Relaxed structures from a DFT study of interstitial Cu at the extrinsic stacking fault on (111) in SiC (F-43m)

They can include metastable forms and reference structures, such as a clean host or a free molecule. Learned potentials proposed many of the starting structures, and made any amorphous part.

A guest at one site (C120CuSi120, charge +1), relaxed in r2SCAN:
241
Lattice="9.2414 -5.3355 0 0 10.671 0 0 0 25.1666" pbc="T T T"
C 4.621 -2.667 1.879
C 7.702 -2.667 1.879
C 0.001 0 1.878
C 3.081 0 1.878
C 6.162 0.001 1.879
C 1.541 2.667 1.878
C 4.622 2.668 1.879
C 7.703 2.668 1.879
C 0.001 5.335 1.879
C 3.082 5.335 1.879
C 6.162 5.336 1.879
C 1.541 8.003 1.879
Si 6.161 -3.556 2.501
Si 1.541 -0.889 2.5
Si 4.621 -0.889 2.5
Si 7.702 -0.889 2.501
Si 0.001 1.779 2.5
Si 3.082 1.779 2.5
Si 6.163 1.779 2.501
Si 1.541 4.446 2.5
Si 4.622 4.447 2.501
Si 7.703 4.447 2.5
Si 0.001 7.114 2.501
Si 3.082 7.114 2.501
C 6.161 -3.556 4.391
C 1.541 -0.889 4.39
C 4.62 -0.888 4.389
C 7.701 -0.888 4.391
C 0.001 1.779 4.39
C 3.082 1.779 4.39
C 6.163 1.78 4.391
C 1.541 4.444 4.389
C 4.623 4.447 4.391
C 7.704 4.448 4.389
C 0.001 7.113 4.391
C 3.081 7.113 4.391
Si 7.701 -4.445 5.009
Si 3.081 -1.78 5.009
Si 6.158 -1.776 5.009
Si 1.541 0.889 5.009
Si 4.623 0.89 5.009
Si 7.702 0.889 5.013
Si 0 3.558 5.009
Si 3.083 3.558 5.009
Si 6.166 3.559 5.009
Si 1.541 6.221 5.009
Si 4.622 6.225 5.013
Si 0.001 8.891 5.009
C 7.7 -4.443 6.902
C 6.153 -1.773 6.9
C 9.238 -1.778 6.902
C 1.541 0.889 6.903
C 4.624 0.893 6.902
C 7.702 0.889 6.908
C 3.086 3.557 6.902
C 6.17 3.562 6.9
C 1.541 6.215 6.9
C 4.622 6.225 6.908
C 0.003 8.889 6.902
C 3.08 8.889 6.902
Si 7.69 -2.661 7.508
Si 3.085 -0.002 7.512
Si 6.161 0.003 7.527
Si 1.541 2.672 7.512
Si 4.634 2.675 7.508
Si 7.705 2.667 7.527
Si -0.001 5.334 7.527
Si 3.083 5.334 7.527
Si 6.163 5.338 7.527
Si 9.239 5.334 7.512
Si 1.541 7.989 7.508
Si 4.619 8.003 7.527
C 7.664 -2.645 9.399
C 3.093 -0.006 9.408
C 6.159 0.006 9.423
C 9.239 -0.005 9.423
C 1.541 2.681 9.408
C 4.66 2.69 9.399
C 7.709 2.667 9.423
C 3.085 5.33 9.423
C 6.165 5.342 9.423
C 9.231 5.329 9.408
C 1.541 7.959 9.399
C 4.615 8.003 9.423
Si 9.174 -3.517 9.991
Si 3.15 1.818 9.991
Si 1.541 9.703 9.991
Si 4.628 -0.893 10.051
Si 7.694 -0.878 10.055
Si 6.176 1.78 10.055
Si 9.236 1.766 10.055
Si 7.696 4.443 10.051
Si 1.541 4.454 10.051
Si 4.63 4.458 10.055
Si 3.087 7.102 10.055
Si 6.148 7.115 10.055
Cu 1.541 0.889 11.361
C 9.177 -3.519 11.974
C 4.65 -0.905 11.951
C 7.7 -0.884 11.952
C 3.147 1.816 11.974
C 6.168 1.778 11.952
C 9.239 1.774 11.952
C 7.674 4.43 11.951
C 1.541 4.479 11.951
C 4.624 4.452 11.952
C 3.085 7.11 11.952
C 6.156 7.114 11.952
C 1.541 9.707 11.974
Si 7.669 -2.648 12.597
Si 6.173 0.006 12.586
Si 9.232 0.007 12.586
Si 4.655 2.687 12.597
Si 7.701 2.655 12.586
Si 3.092 5.343 12.586
Si 6.151 5.341 12.586
Si 1.541 7.965 12.597
Si 4.623 7.991 12.586
Si 3.172 -0.052 12.653
Si 1.541 2.773 12.653
Si 9.152 5.283 12.653
C 7.696 -2.664 14.476
C 3.089 -0.004 14.498
C 6.162 0.002 14.47
C 1.541 2.677 14.498
C 4.628 2.672 14.476
C 7.704 2.667 14.47
C -0.001 5.335 14.47
C 3.083 5.335 14.47
C 6.162 5.338 14.47
C 9.235 5.331 14.498
C 1.541 7.996 14.476
C 4.62 8.002 14.47
Si 7.69 -4.439 15.122
Si 6.157 -1.775 15.114
Si 9.231 -1.771 15.122
Si 1.541 0.89 15.116
Si 4.634 0.896 15.122
Si 7.702 0.89 15.112
Si 3.093 3.564 15.122
Si 6.167 3.56 15.114
Si 1.541 6.219 15.114
Si 4.622 6.225 15.112
Si 0.001 8.879 15.122
Si 3.082 8.879 15.122
C 7.7 -4.444 17.003
C 6.159 -1.777 17
C 9.239 -1.777 17.003
C 1.541 0.89 16.998
C 4.624 0.892 17.003
C 7.702 0.89 16.998
C 3.084 3.558 17.003
C 6.164 3.559 17
C 1.541 6.222 17
C 4.622 6.225 16.998
C 0.002 8.89 17.003
C 3.081 8.89 17.003
Si 4.622 -2.669 17.631
Si 7.699 -2.666 17.633
Si 0 0 17.63
Si 3.083 0 17.63
Si 6.163 0.001 17.631
Si 1.541 2.669 17.63
Si 4.625 2.67 17.633
Si 7.702 2.667 17.632
Si 0 5.337 17.631
Si 3.082 5.337 17.631
Si 6.161 5.336 17.631
Si 1.541 8 17.633
C 4.622 -2.668 19.511
C 7.701 -2.667 19.512
C 0.001 0 19.509
C 3.081 0 19.509
C 6.162 0 19.511
C 1.541 2.668 19.509
C 4.623 2.669 19.512
C 7.702 2.668 19.511
C 0.001 5.336 19.511
C 3.082 5.336 19.511
C 6.162 5.336 19.511
C 1.541 8.003 19.512
Si 6.162 -3.557 20.141
Si 1.541 -0.889 20.139
Si 4.622 -0.889 20.14
Si 7.702 -0.889 20.141
Si 0.001 1.779 20.139
Si 3.082 1.779 20.139
Si 6.162 1.779 20.141
Si 1.541 4.447 20.14
Si 4.622 4.447 20.141
Si 7.702 4.446 20.14
Si 0.001 7.114 20.141
Si 3.082 7.114 20.141
C 6.162 -3.557 22.023
C 1.541 -0.889 22.022
C 4.622 -0.889 22.022
C 7.702 -0.889 22.023
C 0.001 1.779 22.022
C 3.081 1.779 22.022
C 6.162 1.779 22.023
C 1.541 4.446 22.022
C 4.622 4.447 22.023
C 7.702 4.447 22.022
C 0.001 7.114 22.023
C 3.082 7.114 22.023
Si 7.702 -4.446 22.649
Si 3.081 -1.778 22.649
Si 6.162 -1.778 22.649
Si 1.541 0.89 22.648
Si 4.622 0.89 22.649
Si 7.702 0.89 22.65
Si 0.001 3.557 22.649
Si 3.082 3.557 22.649
Si 6.162 3.557 22.649
Si 1.541 6.225 22.649
Si 4.622 6.225 22.65
Si 0.001 8.893 22.649
C 7.702 -4.446 24.534
C 3.081 -1.778 24.534
C 6.162 -1.778 24.534
C 1.541 0.89 24.533
C 4.622 0.89 24.534
C 7.702 0.89 24.534
C 0.001 3.557 24.534
C 3.082 3.557 24.534
C 6.162 3.557 24.534
C 1.541 6.225 24.534
C 4.622 6.225 24.534
C 0.001 8.893 24.534
Si 4.621 -2.667 25.158
Si 7.702 -2.667 25.158
Si 0.001 0 25.157
Si 3.081 0 25.157
Si 6.162 0 25.158
Si 1.541 2.668 25.157
Si 4.622 2.668 25.158
Si 7.702 2.668 25.158
Si 0.001 5.336 25.158
Si 3.082 5.336 25.158
Si 6.162 5.336 25.158
Si 1.541 8.003 25.158

A guest at one site (C120CuSi120, charge +1), relaxed in r2SCAN:
241
Lattice="9.2414 -5.3355 0 0 10.671 0 0 0 25.1666" pbc="T T T"
C 4.619 -2.668 1.876
C 7.699 -2.666 1.873
C 0 0 1.874
C 3.081 0 1.874
C 6.16 0.001 1.876
C 1.541 2.668 1.874
C 4.624 2.669 1.874
C 7.703 2.668 1.876
C 0 5.334 1.876
C 3.081 5.334 1.876
C 6.163 5.337 1.876
C 1.541 8 1.873
Si 6.159 -3.555 2.495
Si 9.239 -3.555 2.489
Si 4.621 -0.889 2.495
Si 7.699 -0.888 2.495
Si 3.084 1.78 2.489
Si 6.164 1.78 2.495
Si 1.541 4.446 2.495
Si 4.624 4.447 2.495
Si 7.702 4.446 2.495
Si 0.001 7.111 2.495
Si 3.081 7.111 2.494
Si 1.541 9.778 2.489
C 6.157 -3.554 4.387
C 9.237 -3.554 4.381
C 4.62 -0.889 4.39
C 7.697 -0.887 4.387
C 3.086 1.781 4.381
C 6.166 1.781 4.387
C 1.541 4.445 4.39
C 4.626 4.448 4.387
C 7.702 4.446 4.39
C 0.001 7.108 4.387
C 3.08 7.108 4.387
C 1.541 9.776 4.381
Si 7.694 -4.442 4.998
Si 6.16 -1.778 5.013
Si 9.235 -1.774 4.998
Si 1.541 0.889 4.971
Si 4.629 0.893 4.998
Si 7.702 0.889 5.012
Si 3.088 3.561 4.998
Si 6.163 3.558 5.013
Si 1.541 6.223 5.013
Si 4.621 6.225 5.012
Si 0 8.884 4.998
Si 3.081 8.884 4.998
C 1.541 0.889 6.825
C 6.161 -1.779 6.91
C 9.222 -1.76 6.895
C 4.648 0.897 6.895
C 7.702 0.889 6.907
C 9.235 3.53 6.895
C 3.101 3.576 6.895
C 6.161 3.557 6.91
C 1.541 6.224 6.91
C 4.621 6.225 6.907
C 7.675 6.232 6.895
C 3.087 8.865 6.895
Si 7.696 -2.665 7.536
Si 3.166 -0.049 7.465
Si 6.176 -0.003 7.539
Si 9.237 0.014 7.539
Si 4.626 2.671 7.536
Si 7.691 2.656 7.539
Si 1.541 2.765 7.465
Si 3.086 5.35 7.539
Si 6.146 5.332 7.539
Si 9.157 5.286 7.465
Si 1.541 7.997 7.536
Si 4.631 7.992 7.539
Cu 1.541 0.889 8.789
C 7.678 -2.654 9.427
C 6.167 0.001 9.429
C 9.238 0.004 9.429
C 4.645 2.681 9.427
C 7.7 2.662 9.429
C 3.085 5.34 9.429
C 6.156 5.337 9.429
C 1.541 7.976 9.427
C 4.623 7.998 9.429
C 3.144 -0.037 9.457
C 1.541 2.741 9.457
C 9.178 5.299 9.457
Si 9.159 -3.51 10.138
Si 4.652 -0.907 10.079
Si 7.7 -0.878 10.071
Si 3.163 1.826 10.138
Si 6.172 1.774 10.071
Si 9.233 1.771 10.071
Si 7.671 4.428 10.079
Si 1.541 4.482 10.079
Si 4.623 4.458 10.071
Si 3.09 7.107 10.071
Si 6.151 7.109 10.071
Si 1.541 9.686 10.138
C 6.162 -3.558 11.961
C 9.236 -3.554 11.99
C 4.629 -0.894 11.964
C 7.703 -0.889 11.961
C 3.087 1.782 11.99
C 6.161 1.777 11.961
C 4.62 4.446 11.961
C 7.694 4.442 11.964
C 1.541 4.455 11.964
C 0 7.115 11.961
C 3.082 7.115 11.961
C 1.541 9.775 11.99
Si 7.69 -2.661 12.608
Si 3.091 -0.006 12.602
Si 6.164 0 12.597
Si 9.24 0.002 12.597
Si 1.541 2.68 12.602
Si 4.633 2.674 12.608
Si 7.7 2.665 12.597
Si 3.083 5.338 12.597
Si 6.159 5.336 12.597
Si 9.231 5.329 12.602
Si 1.541 7.989 12.608
Si 4.622 8.001 12.597
C 4.621 -2.669 14.475
C 7.698 -2.666 14.481
C 3.083 -0.001 14.477
C 6.162 0 14.475
C 1.541 2.67 14.477
C 4.625 2.669 14.481
C 7.702 2.667 14.475
C 0 5.336 14.475
C 3.082 5.336 14.475
C 6.161 5.336 14.475
C 9.24 5.334 14.477
C 1.541 7.999 14.481
Si 7.7 -4.446 15.114
Si 6.159 -1.777 15.115
Si 1.541 0.889 15.111
Si 4.623 0.889 15.114
Si 7.702 0.889 15.113
Si -0.001 3.558 15.114
Si 3.082 3.558 15.114
Si 6.164 3.558 15.115
Si 1.541 6.222 15.115
Si 4.621 6.225 15.113
Si 0 8.89 15.114
Si 3.082 8.89 15.114
C 7.701 -4.446 16.999
C 3.081 -1.779 16.999
C 6.16 -1.778 17
C 1.541 0.889 16.996
C 4.621 0.889 16.999
C 7.702 0.889 16.999
C 0 3.557 16.999
C 3.081 3.557 16.999
C 6.162 3.557 17
C 1.541 6.223 17
C 4.621 6.225 16.999
C 0 8.892 16.999
Si 4.621 -2.668 17.626
Si 7.701 -2.668 17.626
Si 0 0 17.625
Si 3.081 0 17.625
Si 6.161 0 17.626
Si 1.541 2.668 17.625
Si 4.622 2.668 17.626
Si 7.702 2.667 17.626
Si 0 5.335 17.626
Si 3.081 5.335 17.626
Si 6.161 5.336 17.626
Si 1.541 8.002 17.626
C 4.621 -2.668 19.508
C 7.701 -2.668 19.508
C 0.001 0 19.507
C 3.081 0 19.507
C 6.161 0 19.508
C 1.541 2.667 19.507
C 4.621 2.668 19.508
C 7.702 2.668 19.508
C 0 5.335 19.508
C 3.081 5.335 19.508
C 6.161 5.336 19.508
C 1.541 8.003 19.508
Si 6.161 -3.557 20.134
Si 1.541 -0.889 20.134
Si 4.621 -0.889 20.134
Si 7.701 -0.889 20.134
Si 0 1.778 20.134
Si 3.081 1.778 20.134
Si 6.162 1.778 20.134
Si 1.541 4.446 20.134
Si 4.621 4.446 20.134
Si 7.702 4.446 20.134
Si 0.001 7.114 20.134
Si 3.081 7.114 20.134
C 6.161 -3.557 22.019
C 1.541 -0.889 22.019
C 4.621 -0.889 22.019
C 7.701 -0.889 22.019
C 0 1.778 22.019
C 3.081 1.778 22.019
C 6.162 1.779 22.019
C 1.541 4.446 22.019
C 4.621 4.446 22.019
C 7.702 4.446 22.019
C 0.001 7.114 22.019
C 3.081 7.114 22.019
Si 7.702 -4.446 22.642
Si 3.081 -1.779 22.642
Si 6.161 -1.778 22.643
Si 1.541 0.889 22.642
Si 4.621 0.889 22.642
Si 7.702 0.889 22.643
Si 0 3.557 22.642
Si 3.081 3.557 22.642
Si 6.162 3.557 22.643
Si 1.541 6.224 22.643
Si 4.621 6.225 22.643
Si 0.001 8.892 22.642
C 7.702 -4.446 24.53
C 3.081 -1.779 24.53
C 6.16 -1.778 24.53
C 1.541 0.889 24.53
C 4.621 0.89 24.53
C 7.702 0.889 24.531
C 0 3.557 24.53
C 3.081 3.557 24.53
C 6.162 3.557 24.53
C 1.541 6.223 24.53
C 4.621 6.225 24.531
C 0.001 8.892 24.53
Si 4.62 -2.668 25.152
Si 7.7 -2.667 25.151
Si 0 0 25.151
Si 3.081 0 25.151
Si 6.161 0 25.152
Si 1.541 2.668 25.151
Si 4.622 2.668 25.151
Si 7.702 2.668 25.152
Si 0 5.335 25.152
Si 3.081 5.335 25.152
Si 6.162 5.336 25.152
Si 1.541 8.002 25.151

A guest at one site (C120CuSi120, charge +1), relaxed in r2SCAN:
241
Lattice="9.2414 -5.3355 0 0 10.671 0 0 0 25.1666" pbc="T T T"
C 4.621 -2.668 1.882
C 7.701 -2.667 1.882
C 0 0 1.882
C 3.08 0 1.882
C 6.161 0 1.882
C 1.54 2.668 1.882
C 4.621 2.668 1.882
C 7.701 2.668 1.882
C 0 5.336 1.882
C 3.08 5.335 1.882
C 6.161 5.336 1.882
C 1.54 8.003 1.882
Si 6.161 -3.557 2.506
Si 1.54 -0.889 2.506
Si 4.621 -0.889 2.506
Si 7.701 -0.889 2.506
Si 0 1.779 2.506
Si 3.08 1.779 2.506
Si 6.161 1.779 2.506
Si 1.54 4.446 2.506
Si 4.621 4.446 2.506
Si 7.701 4.447 2.506
Si 0 7.114 2.506
Si 3.081 7.114 2.506
C 6.161 -3.557 4.393
C 1.541 -0.889 4.394
C 4.62 -0.889 4.393
C 7.7 -0.889 4.393
C 0 1.779 4.393
C 3.081 1.779 4.394
C 6.161 1.779 4.393
C 1.54 4.446 4.394
C 4.621 4.446 4.393
C 7.702 4.447 4.393
C 0 7.114 4.393
C 3.08 7.113 4.393
Si 7.701 -4.446 5.015
Si 3.081 -1.779 5.014
Si 6.161 -1.778 5.015
Si 1.54 0.889 5.015
Si 4.621 0.889 5.015
Si 7.701 0.89 5.015
Si -0.001 3.558 5.014
Si 3.081 3.557 5.015
Si 6.162 3.558 5.014
Si 1.54 6.225 5.015
Si 4.621 6.225 5.015
Si 0 8.893 5.015
C 7.702 -4.445 6.905
C 6.16 -1.779 6.905
C 9.239 -1.777 6.904
C 1.54 0.889 6.906
C 4.621 0.889 6.906
C 7.701 0.891 6.905
C 3.08 3.558 6.906
C 6.163 3.559 6.904
C 1.539 6.224 6.905
C 4.622 6.224 6.905
C 0.001 8.893 6.905
C 3.081 8.89 6.904
Si 9.24 -5.336 7.523
Si 7.699 -2.666 7.525
Si 3.081 -0.003 7.521
Si 6.162 0 7.523
Si 9.24 0.001 7.525
Si 1.537 2.67 7.521
Si 4.624 2.67 7.521
Si 7.703 2.669 7.525
Si 3.081 5.337 7.523
Si 6.163 5.337 7.525
Si 1.54 8.001 7.525
Si 4.621 8.001 7.525
C 7.698 -2.666 9.417
C 3.081 -0.005 9.413
C 6.164 -0.001 9.415
C 9.239 0.002 9.417
C 1.535 2.671 9.413
C 4.626 2.671 9.413
C 7.704 2.669 9.417
C 3.08 5.339 9.415
C 6.163 5.338 9.417
C 9.239 5.334 9.415
C 1.54 8 9.417
C 4.621 8 9.417
Si 6.161 -3.557 10.046
Si 9.233 -3.56 10.032
Si 4.628 -0.895 10.032
Si 7.703 -0.89 10.046
Si 3.081 1.779 10.008
Si 6.169 1.776 10.032
Si 7.7 4.446 10.046
Si 1.539 4.455 10.032
Si 4.622 4.455 10.032
Si 0 7.114 10.046
Si 3.081 7.116 10.046
Si 1.533 9.776 10.033
C 6.161 -3.557 11.946
C 9.215 -3.564 11.934
C 4.64 -0.908 11.934
C 7.701 -0.889 11.948
C 3.08 1.779 11.872
C 6.187 1.772 11.934
C 7.701 4.447 11.948
C 1.533 4.472 11.934
C 4.628 4.472 11.934
C 0 7.114 11.946
C 3.081 7.114 11.948
C 1.521 9.763 11.934
Si 3.081 -0.095 12.502
Si 1.458 2.715 12.502
Si 4.703 2.715 12.502
Si 7.687 -2.664 12.576
Si 6.166 -0.002 12.572
Si 9.231 0.011 12.576
Si 7.716 2.671 12.576
Si 3.08 5.341 12.572
Si 6.171 5.347 12.576
Si 9.237 5.333 12.572
Si 1.536 7.989 12.576
Si 4.625 7.989 12.576
Cu 3.08 1.779 13.847
C 7.695 -2.669 14.465
C 3.081 -0.077 14.491
C 6.186 -0.014 14.463
C 9.24 0.006 14.465
C 1.474 2.706 14.491
C 4.687 2.706 14.491
C 7.707 2.667 14.465
C 6.163 5.342 14.465
C 9.217 5.321 14.462
C 3.081 5.364 14.462
C 1.536 7.999 14.465
C 4.625 7.999 14.465
Si 6.162 -1.79 15.107
Si 9.209 -1.76 15.116
Si 7.712 0.894 15.107
Si 9.24 3.545 15.107
Si 6.193 3.576 15.116
Si 1.531 6.232 15.107
Si 4.63 6.232 15.107
Si 7.69 6.23 15.107
Si 3.08 8.856 15.116
Si 1.456 0.841 15.174
Si 4.705 0.841 15.174
Si 3.08 3.655 15.174
C 7.701 -4.445 16.998
C 6.16 -1.779 16.998
C 9.234 -1.774 17.001
C 1.534 0.886 17.026
C 4.627 0.886 17.026
C 7.701 0.891 16.998
C 3.08 3.565 17.026
C 6.169 3.562 17.001
C 1.539 6.224 16.998
C 4.622 6.224 16.998
C 0.001 8.892 16.998
C 3.08 8.884 17.001
Si 4.622 -2.67 17.634
Si 7.698 -2.668 17.634
Si 3.08 -0.012 17.638
Si 6.173 -0.007 17.645
Si 9.24 0.003 17.634
Si 1.53 2.674 17.638
Si 4.631 2.674 17.638
Si 7.704 2.668 17.634
Si 3.08 5.35 17.645
Si 6.162 5.338 17.634
Si 9.229 5.329 17.645
Si 1.539 8.001 17.634
C 4.621 -2.668 19.513
C 7.7 -2.668 19.513
C 3.08 -0.002 19.514
C 6.164 -0.002 19.519
C 1.538 2.669 19.514
C 4.623 2.669 19.514
C 7.702 2.668 19.513
C 0 5.337 19.513
C 3.08 5.34 19.519
C 6.161 5.337 19.513
C 9.238 5.334 19.519
C 1.539 8.003 19.513
Si 6.161 -3.557 20.146
Si 9.239 -3.557 20.146
Si 4.622 -0.891 20.146
Si 7.704 -0.89 20.148
Si 3.08 1.779 20.143
Si 6.163 1.779 20.146
Si 1.539 4.448 20.146
Si 4.622 4.448 20.146
Si 7.699 4.445 20.148
Si 0 7.114 20.146
Si 3.08 7.117 20.148
Si 1.539 9.78 20.146
C 6.161 -3.557 22.026
C 1.54 -0.889 22.026
C 4.621 -0.889 22.026
C 7.702 -0.89 22.027
C 0 1.779 22.026
C 3.08 1.779 22.024
C 6.161 1.779 22.026
C 1.54 4.447 22.026
C 4.621 4.447 22.026
C 7.7 4.446 22.027
C 0 7.114 22.026
C 3.08 7.116 22.027
Si 7.701 -4.446 22.655
Si 3.08 -1.778 22.656
Si 6.161 -1.778 22.655
Si 1.54 0.89 22.654
Si 4.621 0.89 22.654
Si 7.702 0.889 22.655
Si 0 3.557 22.656
Si 3.08 3.557 22.654
Si 6.161 3.557 22.656
Si 1.54 6.226 22.655
Si 4.621 6.226 22.655
Si 0 8.893 22.655
C 7.701 -4.446 24.538
C 3.08 -1.778 24.538
C 6.161 -1.778 24.538
C 1.54 0.89 24.537
C 4.621 0.89 24.537
C 7.701 0.89 24.538
C 0 3.557 24.538
C 3.08 3.557 24.537
C 6.161 3.557 24.538
C 1.54 6.225 24.538
C 4.621 6.225 24.538
C 0 8.893 24.538
Si 4.621 -2.667 25.164
Si 7.701 -2.668 25.164
Si 0 0 25.163
Si 3.08 0 25.164
Si 6.161 0 25.163
Si 1.54 2.668 25.164
Si 4.621 2.668 25.164
Si 7.701 2.668 25.164
Si 0 5.336 25.164
Si 3.08 5.336 25.163
Si 6.161 5.336 25.164
Si 1.54 8.004 25.164
